Relaxed point defects in LaFe2Si2 (I4/mmm)

Each is one defect in a periodic cell, named by the atoms that it adds and removes. Nearby atoms may have rearranged, and its site needn't be the most stable one. Unless it was free, the lattice is the bulk crystal's, which may come from another functional.

One La vacancy (Fe24La11Si24), relaxed in PBEsol:
59
Lattice="-6.0125 6.0125 -4.8935 -6.0125 -6.0125 -4.8935 -4.0084 -8.0167 9.7869" pbc="T T T"
Fe -12.026 -1.973 -7.338
Fe -10.054 0.001 -7.336
Si -8 -4.026 -6.275
Si -8.034 0.001 -6.315
La -10.017 -2.011 -4.896
La -6.013 -2.011 -4.894
La -6.012 2.011 -4.892
Si -12.023 -4.01 -3.488
Si -7.999 -4.028 -3.517
Si -8.017 -0.001 -3.486
Fe -10.009 -4.006 -2.456
Fe -8.019 -2.016 -2.457
Fe -6.007 0 -2.453
Fe -8.021 2.016 -2.458
Fe -12.033 -6.009 -2.441
Fe -7.987 -6.012 -2.445
Fe -6.012 -4.043 -2.447
Fe -3.992 -2.018 -2.449
Fe -10.021 0 -2.446
Fe -3.993 2.017 -2.449
Si -14.046 -6.033 -1.379
Si -10.007 -6.012 -1.423
Si -6.013 -6.013 -1.371
Si -10.02 -2.005 -1.405
Si -6.01 -2.02 -1.429
Si -1.987 -1.986 -1.38
Si -6.011 2.019 -1.427
La -12.027 -8.013 0.007
La -8.024 -8.017 0.008
La -12.025 -4.018 -0.001
La -8.017 -4.008 0
La -4.009 -3.999 0.001
La -8.009 0 -0.008
La -4.006 -0.003 -0.007
Si -10.023 -10.036 1.427
Si -14.046 -6.03 1.38
Si -10.024 -5.997 1.429
Si -6.013 -6.012 1.405
Si -10.02 -2.003 1.371
Si -6.026 -2.004 1.423
Si -1.988 -1.984 1.379
Fe -12.04 -10.034 2.449
Fe -6.012 -8.017 2.446
Fe -12.042 -5.999 2.449
Fe -10.021 -3.974 2.447
Fe -8.047 -2.005 2.445
Fe -4 -2.008 2.441
Fe -8.012 -10.033 2.458
Fe -10.026 -8.016 2.453
Fe -8.014 -6.001 2.457
Fe -6.024 -4.011 2.456
Si -8.017 -8.016 3.486
Si -8.034 -3.988 3.517
Si -4.01 -4.007 3.488
La -6.017 -6.006 4.896
Si -8 -8.018 6.315
Si -8.034 -3.99 6.275
Fe -5.98 -8.018 7.336
Fe -4.007 -6.044 7.338

One Fe vacancy (Fe23La12Si24), relaxed in PBEsol:
59
Lattice="-6.0125 6.0125 -4.8935 -6.0125 -6.0125 -4.8935 -4.0084 -8.0167 9.7869" pbc="T T T"
Fe -12.024 -1.99 -7.349
Fe -9.974 -0.045 -7.328
Si -7.992 -4.008 -6.306
Si -7.986 -0.011 -6.271
La -6.008 -6.004 -4.872
La -10.023 -2.006 -4.892
La -6.004 -2.013 -4.876
Si -12.022 -4.009 -3.49
Si -8.025 0.025 -3.511
Si -7.928 -4.009 -3.329
Si -4.111 -4.009 -3.305
Fe -8.067 -6.058 -2.451
Fe -12.037 -6.017 -2.452
Fe -8.063 -1.959 -2.453
Fe -6.01 -0.016 -2.455
Fe -10.011 -4.012 -2.436
Fe -3.962 -1.959 -2.437
Fe -10.025 0.012 -2.446
Fe -8.014 2.005 -2.444
Fe -4 2.004 -2.434
Si -6.016 -5.916 -1.574
Si -6.016 -2.103 -1.573
Si -14.052 -6.015 -1.437
Si -10.051 -6.026 -1.388
Si -10.047 -1.998 -1.389
Si -1.977 -1.995 -1.375
Si -6.009 2.004 -1.409
La -12.048 -8.002 0.016
La -7.997 -7.999 -0.012
La -12.047 -4.028 0.012
La -8.016 -4.014 -0.016
La -4.023 -4.009 -0.014
La -7.999 -0.014 -0.013
La -4.013 0.002 0.001
Si -10.012 -10.011 1.38
Si -10.032 -6.011 1.403
Si -6.014 -5.992 1.426
Si -10.024 -2.017 1.384
Si -6.019 -2.025 1.423
Si -2.014 -2.03 1.382
Fe -8.017 -10.019 2.442
Fe -10.016 -8.014 2.442
Fe -6.02 -8.014 2.44
Fe -8.022 -6.009 2.442
Fe -10.022 -4.011 2.445
Fe -8.027 -2.013 2.443
Fe -4.017 -2.015 2.444
Fe -12.006 -10.026 2.453
Fe -12.043 -6.014 2.465
Fe -6.017 -4.006 2.482
Si -8.02 -8.016 3.489
Si -8.03 -4.009 3.501
Si -4.002 -4.003 3.512
La -10.014 -6.014 4.896
La -6.011 -6.009 4.889
Si -8.001 -7.995 6.289
Si -8.002 -4.03 6.292
Fe -5.999 -8.013 7.349
Fe -4.009 -6.013 7.301

One Si vacancy (Fe24La12Si23, net moment 5 μB), relaxed in PBEsol:
59
Lattice="-6.0125 6.0125 -4.8935 -6.0125 -6.0125 -4.8935 -4.0084 -8.0167 9.7869" pbc="T T T"
Fe -12.028 -1.788 -7.296
Fe -10.279 0.001 -7.296
Si -8.033 -4 -6.303
Si -8.082 0 -6.306
La -10.043 -1.984 -4.868
La -6.028 -2.003 -4.902
La -6.029 1.999 -4.896
Si -12.01 -4.013 -3.476
Si -8.029 -3.997 -3.539
Si -8.013 0 -3.479
Fe -4.023 -2.023 -2.453
Fe -4.023 2.022 -2.458
Fe -11.988 -6.014 -2.432
Fe -7.766 -6.013 -2.398
Fe -6.018 -4.222 -2.403
Fe -9.991 -4.015 -2.44
Fe -8.008 -2.023 -2.449
Fe -9.996 0.001 -2.397
Fe -6.015 -0.001 -2.426
Fe -8.009 2.026 -2.448
Si -14.023 -6.011 -1.417
Si -9.953 -6.016 -1.405
Si -9.995 -2.02 -1.367
Si -6.014 -2.045 -1.404
Si -2.023 -2.012 -1.4
Si -6.013 2.047 -1.407
La -12.026 -8.007 0.003
La -7.993 -8.003 0.046
La -12.019 -4.012 -0.009
La -7.992 -4.027 0.038
La -4.032 -4.03 0.026
La -7.997 0.002 0.01
La -4.011 0.003 -0.005
Si -10.027 -10.011 1.399
Si -14.031 -6.002 1.354
Si -10.034 -6.016 1.409
Si -10.017 -2.011 1.397
Si -5.992 -2 1.411
Si -2.014 -2.014 1.351
Si -6.006 -6.011 1.567
Fe -12.055 -10.013 2.438
Fe -8.017 -10.019 2.447
Fe -12.059 -6.018 2.439
Fe -10.031 -4.013 2.45
Fe -8.006 -2.006 2.443
Fe -3.975 -2 2.448
Fe -10.057 -8.015 2.457
Fe -6.006 -8.035 2.492
Fe -8.039 -6.014 2.482
Fe -6.001 -3.986 2.49
Si -8.04 -8.027 3.507
Si -8.026 -4.001 3.506
Si -3.984 -3.989 3.53
La -10.031 -1.998 4.815
La -6.009 -6.019 4.896
Si -8.018 -4.015 6.245
Si -8.032 -8.021 6.293
Fe -6.023 -8.019 7.333
Fe -4.014 -6.009 7.332
